Relaxed structures from a DFT study of the W vacancy at the 1/2⟨111⟩ edge dislocation in W (Im-3m)

They can include metastable forms and reference structures, such as a clean host or a free molecule. Learned potentials proposed many of the starting structures, and made any amorphous part.

The defect in the dipole's cell (W608), relaxed in PBEsol with the first 428 atoms held:
608
Lattice="39.8148 0 0 0.4843 31.2347 -2.5757 0 0 7.7272" pbc="T T T"
W 19.298 15.622 -1.289
W 0.711 15.689 -1.291
W 3.355 15.82 -1.294
W 16.659 15.759 -1.286
W 6.01 15.929 -1.294
W 14.012 15.882 -1.284
W 8.679 15.984 -1.291
W 11.351 15.967 -1.287
W 0.592 20.234 -1.29
W 3.272 20.339 -1.292
W 16.762 20.297 -1.286
W 5.967 20.417 -1.292
W 11.377 20.444 -1.288
W 14.076 20.389 -1.286
W 8.672 20.455 -1.29
W 0.388 24.712 -1.285
W 3.152 24.807 -1.289
W 16.925 24.777 -1.291
W 5.909 24.88 -1.291
W 8.663 24.918 -1.29
W 11.415 24.911 -1.289
W 14.168 24.861 -1.289
W 19.92 29.047 -1.291
W 40.011 29.091 -1.287
W 3.028 29.21 -1.289
W 17.08 29.177 -1.29
W 5.849 29.31 -1.29
W 14.257 29.289 -1.29
W 8.653 29.368 -1.291
W 11.45 29.361 -1.29
W 5.374 9.097 -0.057
W 7.901 9.272 -0.063
W 0.574 0.068 -0.001
W 17.627 0.074 -0.002
W 3.426 0.197 -0.001
W 14.772 0.211 -0.003
W 6.273 0.311 -0.003
W 11.928 0.324 0
W 9.102 0.365 -0.002
W 26.237 4.12 -0.001
W 29.012 4.095 0
W 31.789 4.123 0.001
W 23.455 4.192 0
W 34.573 4.195 0
W 20.657 4.295 0.002
W 37.372 4.295 -0.003
W 0.37 4.408 -0.006
W 17.84 4.415 0.005
W 3.21 4.536 -0.01
W 14.991 4.553 0.006
W 6.105 4.687 -0.01
W 12.079 4.715 -0.001
W 9.093 4.819 0
W 23.569 8.638 -0.002
W 26.292 8.576 -0.002
W 29.019 8.553 -0.001
W 31.748 8.574 0.001
W 34.474 8.634 0.002
W 20.855 8.729 0.001
W 37.193 8.722 -0.002
W 18.154 8.838 0.008
W 39.901 8.827 -0.008
W 2.76 8.949 -0.023
W 15.489 8.968 0.026
W 10.375 9.293 0.041
W 37.052 13.234 0.002
W 21.007 13.252 -0.003
W 18.364 13.384 -0.001
W 39.701 13.363 0
W 2.523 13.502 -0.004
W 15.731 13.528 0.002
W 5.157 13.643 -0.005
W 7.801 13.742 -0.004
W 13.098 13.666 0.002
W 10.452 13.753 0
W 18.472 17.949 0.001
W 39.592 17.923 -0.003
W 2.43 18.047 -0.005
W 5.097 18.148 -0.005
W 15.82 18.071 0.002
W 7.779 18.21 -0.003
W 10.468 18.217 0
W 13.151 18.166 0.002
W 2.308 22.552 -0.002
W 5.031 22.632 -0.004
W 15.933 22.578 -0.001
W 7.758 22.681 -0.003
W 10.486 22.687 -0.001
W 13.212 22.651 0
W 18.875 26.91 -0.005
W 39.164 26.873 0.003
W 2.158 26.983 0
W 16.072 27.02 -0.002
W 4.952 27.076 -0.002
W 7.733 27.134 -0.003
W 10.508 27.145 -0.002
W 13.285 27.104 -0.001
W 21.919 31.124 0
W 36.119 31.087 -0.002
W 38.972 31.217 -0.001
W 12.895 9.13 0.063
W 7.845 6.914 1.249
W 25.276 1.925 1.288
W 28.078 1.872 1.288
W 30.875 1.887 1.288
W 22.458 2.027 1.288
W 33.685 1.962 1.288
W 36.509 2.071 1.286
W 19.623 2.152 1.289
W 39.346 2.193 1.285
W 2.385 2.325 1.284
W 16.77 2.29 1.288
W 13.895 2.44 1.286
W 5.261 2.468 1.286
W 8.141 2.579 1.282
W 11.014 2.568 1.288
W 28.098 6.325 1.287
W 30.85 6.332 1.288
W 22.591 6.436 1.289
W 25.346 6.362 1.287
W 33.605 6.383 1.288
W 19.829 6.534 1.292
W 36.365 6.465 1.286
W 17.058 6.646 1.3
W 39.13 6.564 1.281
W 2.091 6.674 1.271
W 4.908 6.789 1.259
W 14.248 6.765 1.31
W 11.331 6.902 1.325
W 25.418 10.831 1.284
W 28.12 10.79 1.286
W 30.826 10.796 1.288
W 33.528 10.847 1.29
W 22.728 10.913 1.284
W 36.219 10.936 1.29
W 20.054 11.022 1.287
W 38.894 11.047 1.287
W 17.401 11.149 1.293
W 1.731 11.175 1.279
W 4.355 11.326 1.27
W 14.775 11.3 1.302
W 6.958 11.479 1.267
W 9.565 11.543 1.288
W 12.173 11.461 1.306
W 38.766 15.598 1.287
W 1.592 15.734 1.284
W 17.539 15.714 1.289
W 14.896 15.844 1.292
W 4.239 15.86 1.281
W 12.24 15.945 1.29
W 6.899 15.955 1.283
W 9.57 15.986 1.287
W 1.483 20.271 1.284
W 17.653 20.261 1.288
W 4.169 20.369 1.283
W 6.868 20.435 1.285
W 12.278 20.431 1.289
W 14.973 20.361 1.29
W 9.574 20.457 1.287
W 1.309 24.746 1.289
W 17.845 24.745 1.283
W 4.072 24.835 1.286
W 15.086 24.836 1.286
W 6.828 24.898 1.285
W 9.58 24.921 1.286
W 12.332 24.899 1.287
W 38.115 29.006 1.289
W 1.141 29.131 1.288
W 18.025 29.135 1.285
W 3.97 29.246 1.286
W 6.786 29.336 1.285
W 12.383 29.343 1.285
W 15.196 29.255 1.286
W 9.586 29.374 1.285
W 3.644 8.994 2.544
W 6.228 9.16 2.504
W 8.746 9.3 2.54
W 18.579 0.028 2.575
W 1.525 0.112 2.575
W 4.377 0.238 2.574
W 15.724 0.166 2.573
W 7.218 0.338 2.571
W 12.874 0.291 2.574
W 10.042 0.362 2.574
W 27.163 4.106 2.575
W 29.937 4.099 2.576
W 32.716 4.143 2.576
W 24.384 4.164 2.575
W 35.505 4.226 2.575
W 21.591 4.258 2.577
W 38.308 4.331 2.572
W 1.313 4.449 2.568
W 18.781 4.373 2.579
W 15.946 4.505 2.583
W 4.167 4.583 2.566
W 7.089 4.737 2.574
W 13.058 4.661 2.581
W 10.076 4.81 2.566
W 24.476 8.614 2.573
W 27.2 8.563 2.574
W 29.928 8.555 2.576
W 32.656 8.59 2.577
W 21.758 8.696 2.575
W 35.381 8.661 2.577
W 19.052 8.8 2.581
W 38.098 8.755 2.572
W 0.982 8.865 2.564
W 16.375 8.921 2.593
W 13.754 9.07 2.625
W 11.222 9.255 2.642
W 21.891 13.211 2.572
W 19.244 13.339 2.574
W 37.936 13.276 2.577
W 0.766 13.408 2.574
W 16.608 13.479 2.577
W 3.401 13.55 2.571
W 13.976 13.623 2.578
W 6.037 13.683 2.571
W 11.336 13.732 2.577
W 8.685 13.758 2.573
W 0.66 17.966 2.572
W 16.705 18.033 2.577
W 3.317 18.084 2.57
W 14.043 18.138 2.578
W 5.99 18.174 2.571
W 8.675 18.219 2.573
W 11.364 18.205 2.576
W 0.498 22.487 2.577
W 16.838 22.548 2.574
W 3.215 22.581 2.572
W 14.12 22.63 2.576
W 5.939 22.653 2.572
W 8.667 22.688 2.573
W 11.395 22.68 2.575
W 40.102 26.911 2.577
W 3.09 27.016 2.574
W 17.005 26.986 2.572
W 5.88 27.1 2.573
W 8.658 27.144 2.573
W 11.433 27.137 2.574
W 14.212 27.08 2.574
W 22.871 31.078 2.576
W 37.07 31.13 2.574
W 20.015 31.216 2.575
W 3.022 6.712 3.841
W 5.87 6.835 3.829
W 5.223 11.382 3.842
W 7.826 11.514 3.846
W 26.212 1.9 3.864
W 29.01 1.869 3.864
W 31.81 1.906 3.864
W 23.399 1.989 3.863
W 34.625 1.996 3.863
W 20.57 2.109 3.864
W 37.454 2.111 3.861
W 0.48 2.236 3.86
W 17.724 2.243 3.864
W 3.342 2.372 3.86
W 14.856 2.39 3.862
W 6.223 2.512 3.862
W 11.973 2.532 3.86
W 9.099 2.584 3.859
W 26.263 6.345 3.862
W 29.015 6.322 3.863
W 31.768 6.345 3.864
W 23.51 6.408 3.863
W 34.524 6.407 3.863
W 20.75 6.499 3.866
W 37.286 6.497 3.86
W 0.238 6.599 3.854
W 17.984 6.607 3.872
W 15.193 6.724 3.884
W 8.96 6.919 3.85
W 12.319 6.864 3.899
W 26.318 10.813 3.861
W 29.022 10.786 3.862
W 31.728 10.808 3.864
W 23.624 10.882 3.859
W 34.427 10.874 3.866
W 20.943 10.983 3.861
W 37.113 10.971 3.865
W 18.283 11.105 3.866
W 39.78 11.088 3.86
W 2.609 11.222 3.852
W 15.648 11.246 3.874
W 13.041 11.413 3.883
W 10.437 11.53 3.874
W 39.646 15.643 3.862
W 18.419 15.668 3.863
W 2.473 15.778 3.858
W 15.778 15.802 3.867
W 5.124 15.897 3.857
W 13.127 15.916 3.867
W 7.788 15.974 3.86
W 10.46 15.981 3.864
W 2.377 20.306 3.859
W 15.868 20.331 3.865
W 5.068 20.395 3.859
W 7.77 20.447 3.861
W 13.178 20.412 3.865
W 10.476 20.453 3.863
W 2.231 24.778 3.863
W 16.005 24.808 3.861
W 4.99 24.859 3.861
W 7.746 24.911 3.861
W 10.498 24.919 3.862
W 13.25 24.882 3.862
W 39.063 29.049 3.864
W 18.971 29.092 3.86
W 2.086 29.171 3.863
W 16.137 29.217 3.861
W 4.91 29.28 3.861
W 13.319 29.319 3.861
W 7.72 29.356 3.861
W 10.518 29.371 3.861
W 16.676 0.12 5.149
W 5.325 0.277 5.149
W 13.822 0.253 5.149
W 8.161 0.356 5.148
W 36.438 4.259 5.149
W 39.246 4.369 5.146
W 2.259 4.491 5.142
W 5.133 4.634 5.141
W 11.078 4.768 5.137
W 25.384 8.593 5.149
W 39.001 8.79 5.146
W 1.873 8.905 5.135
W 4.513 9.043 5.108
W 7.064 9.223 5.073
W 20.125 13.295 5.148
W 1.645 13.455 5.149
W 4.278 13.598 5.146
W 6.918 13.717 5.147
W 1.544 18.008 5.147
W 4.206 18.118 5.146
W 6.884 18.195 5.147
W 17.742 22.515 5.148
W 4.122 22.608 5.147
W 6.848 22.669 5.148
W 17.939 26.949 5.147
W 6.806 27.119 5.148
W 9.583 27.148 5.149
W 15.141 27.052 5.149
W 39.438 0.025 5.15
W 2.475 0.155 5.151
W 10.984 0.347 5.151
W 25.311 4.14 5.151
W 28.088 4.098 5.151
W 30.863 4.108 5.152
W 22.524 4.224 5.152
W 33.644 4.167 5.151
W 19.72 4.334 5.154
W 16.896 4.459 5.158
W 14.028 4.606 5.156
W 8.095 4.783 5.159
W 28.11 8.556 5.15
W 30.838 8.562 5.152
W 33.565 8.611 5.153
W 22.663 8.666 5.15
W 36.287 8.69 5.151
W 19.952 8.763 5.154
W 17.263 8.878 5.163
W 14.616 9.017 5.187
W 12.057 9.2 5.225
W 9.556 9.3 5.156
W 36.167 13.195 5.154
W 38.819 13.319 5.152
W 17.486 13.431 5.151
W 14.854 13.577 5.154
W 12.218 13.703 5.154
W 9.568 13.762 5.15
W 17.589 17.992 5.153
W 14.932 18.106 5.154
W 9.572 18.221 5.15
W 12.259 18.189 5.153
W 1.403 22.52 5.151
W 15.027 22.606 5.151
W 9.577 22.69 5.15
W 12.304 22.668 5.151
W 1.223 26.947 5.152
W 4.022 27.047 5.15
W 12.358 27.123 5.15
W 35.168 31.045 5.15
W 20.968 31.17 5.151
W 38.021 31.173 5.15
W 27.145 1.883 6.44
W 29.943 1.875 6.44
W 32.746 1.932 6.439
W 24.338 1.955 6.439
W 35.567 2.032 6.438
W 21.515 2.067 6.44
W 18.675 2.197 6.44
W 38.399 2.151 6.436
W 1.431 2.28 6.436
W 15.814 2.339 6.439
W 4.301 2.42 6.437
W 12.933 2.49 6.436
W 7.182 2.55 6.436
W 10.057 2.582 6.439
W 27.181 6.332 6.438
W 29.933 6.325 6.439
W 24.428 6.383 6.439
W 32.686 6.362 6.44
W 35.444 6.435 6.438
W 21.671 6.467 6.441
W 38.208 6.53 6.435
W 1.163 6.636 6.426
W 18.907 6.569 6.446
W 3.961 6.749 6.413
W 6.849 6.882 6.393
W 27.219 10.799 6.437
W 29.924 10.788 6.439
W 32.629 10.825 6.441
W 21.835 10.947 6.436
W 24.52 10.855 6.435
W 35.324 10.903 6.442
W 38.005 11.008 6.439
W 0.849 11.131 6.433
W 19.167 11.063 6.44
W 16.523 11.196 6.447
W 3.483 11.273 6.424
W 6.089 11.435 6.417
W 8.694 11.537 6.429
W 16.128 6.685 6.456
W 13.293 6.811 6.466
W 10.273 6.922 6.451
W 13.906 11.357 6.457
W 11.304 11.501 6.455
W 27.314 19.74 -1.287
W 29.883 19.741 -1.27
W 32.471 19.835 -1.266
W 24.723 19.905 -1.293
W 35.082 19.987 -1.276
W 22.097 20.061 -1.292
W 37.731 20.119 -1.284
W 19.441 20.186 -1.289
W 28.431 24.222 -1.261
W 25.344 24.421 -1.31
W 34.606 24.487 -1.265
W 22.493 24.552 -1.299
W 37.419 24.603 -1.277
W 19.7 24.672 -1.294
W 25.67 28.748 -1.288
W 28.541 28.651 -1.29
W 31.407 28.684 -1.286
W 34.288 28.818 -1.289
W 22.787 28.899 -1.287
W 37.16 28.959 -1.287
W 31.712 24.341 -1.244
W 26.842 22.098 -0.075
W 29.024 13.024 -0.001
W 23.664 13.14 -0.003
W 26.338 13.057 -0.003
W 31.712 13.051 0.001
W 34.389 13.128 0.002
W 26.383 17.54 -0.001
W 29.027 17.483 -0.001
W 31.673 17.528 0
W 23.751 17.678 -0.002
W 34.307 17.658 0.001
W 21.118 17.821 0
W 36.944 17.797 -0.001
W 24.104 22.242 -0.027
W 33.948 22.219 0.029
W 36.676 22.341 0.012
W 21.376 22.369 -0.011
W 18.658 22.481 -0.004
W 39.396 22.452 0.004
W 30.494 26.443 -0.002
W 27.535 26.455 0.002
W 24.589 26.627 -0.002
W 33.446 26.601 0.003
W 36.327 26.746 0.005
W 21.712 26.78 -0.006
W 27.612 30.891 -0.001
W 30.433 30.882 0.002
W 24.775 30.987 0
W 33.267 30.962 0
W 31.208 22.083 0.078
W 26.322 24.357 1.249
W 25.472 15.333 1.285
W 28.137 15.265 1.286
W 30.807 15.27 1.289
W 22.821 15.448 1.285
W 33.471 15.352 1.29
W 36.121 15.471 1.289
W 20.18 15.58 1.287
W 28.177 19.748 1.269
W 30.745 19.727 1.288
W 25.589 19.854 1.266
W 33.335 19.883 1.292
W 22.977 20.012 1.277
W 35.962 20.035 1.292
W 20.328 20.146 1.283
W 38.618 20.159 1.288
W 29.578 24.217 1.258
W 32.691 24.4 1.315
W 23.436 24.512 1.268
W 35.55 24.524 1.3
W 20.627 24.634 1.277
W 38.347 24.639 1.294
W 29.496 28.647 1.291
W 26.631 28.7 1.287
W 32.368 28.727 1.288
W 23.748 28.848 1.288
W 35.249 28.866 1.287
W 20.876 28.997 1.286
W 27.382 21.974 2.532
W 24.877 22.176 2.537
W 27.232 13.039 2.573
W 29.921 13.026 2.576
W 24.553 13.107 2.571
W 32.606 13.071 2.578
W 35.278 13.162 2.578
W 27.267 17.522 2.565
W 29.913 17.484 2.576
W 24.629 17.632 2.57
W 32.552 17.565 2.578
W 35.184 17.704 2.575
W 21.997 17.775 2.573
W 37.823 17.84 2.573
W 19.358 17.91 2.576
W 29.814 21.942 2.581
W 32.321 22.079 2.616
W 22.25 22.325 2.557
W 34.913 22.253 2.591
W 19.559 22.445 2.57
W 37.593 22.379 2.582
W 28.518 26.414 2.575
W 31.481 26.486 2.567
W 25.558 26.569 2.573
W 22.664 26.732 2.57
W 34.412 26.652 2.58
W 37.275 26.789 2.58
W 19.821 26.867 2.571
W 25.724 30.948 2.575
W 28.553 30.877 2.576
W 31.376 30.902 2.577
W 34.217 31.001 2.576
W 24.375 24.47 3.847
W 26.357 15.301 3.859
W 29.026 15.258 3.863
W 31.697 15.292 3.866
W 23.701 15.405 3.859
W 34.356 15.389 3.867
W 21.06 15.535 3.862
W 37.002 15.514 3.864
W 29.029 19.689 3.863
W 26.432 19.779 3.855
W 31.627 19.764 3.872
W 23.837 19.949 3.852
W 34.222 19.924 3.875
W 21.209 20.102 3.859
W 36.85 20.075 3.868
W 18.549 20.225 3.864
W 39.51 20.198 3.862
W 27.309 24.331 3.851
W 30.713 24.322 3.88
W 33.662 24.446 3.882
W 21.556 24.595 3.852
W 36.488 24.565 3.876
W 18.773 24.709 3.858
W 39.275 24.676 3.868
W 27.589 28.666 3.86
W 30.45 28.656 3.868
W 24.711 28.794 3.865
W 33.326 28.768 3.862
W 21.831 28.949 3.863
W 36.205 28.914 3.864
W 28.129 13.029 5.149
W 25.445 13.08 5.147
W 22.778 13.176 5.147
W 28.142 17.489 5.149
W 25.506 17.581 5.148
W 38.705 17.884 5.15
W 28.25 21.944 5.139
W 25.741 22.103 5.116
W 23.143 22.28 5.138
W 20.461 22.408 5.145
W 23.624 26.681 5.147
W 20.764 26.824 5.147
W 30.817 13.035 5.152
W 33.499 13.096 5.154
W 30.788 17.513 5.161
W 33.429 17.614 5.156
W 22.875 17.726 5.151
W 36.064 17.751 5.154
W 20.239 17.866 5.153
W 30.681 21.96 5.195
W 33.182 22.151 5.194
W 35.805 22.297 5.171
W 38.495 22.416 5.157
W 29.513 26.411 5.153
W 26.55 26.503 5.161
W 32.475 26.547 5.155
W 35.374 26.701 5.158
W 38.219 26.83 5.155
W 26.669 30.917 5.15
W 29.493 30.874 5.152
W 32.32 30.928 5.153
W 23.825 31.029 5.151
W 27.246 15.277 6.436
W 29.915 15.262 6.44
W 32.583 15.321 6.44
W 24.586 15.366 6.435
W 35.238 15.43 6.441
W 21.939 15.491 6.437
W 37.882 15.558 6.439
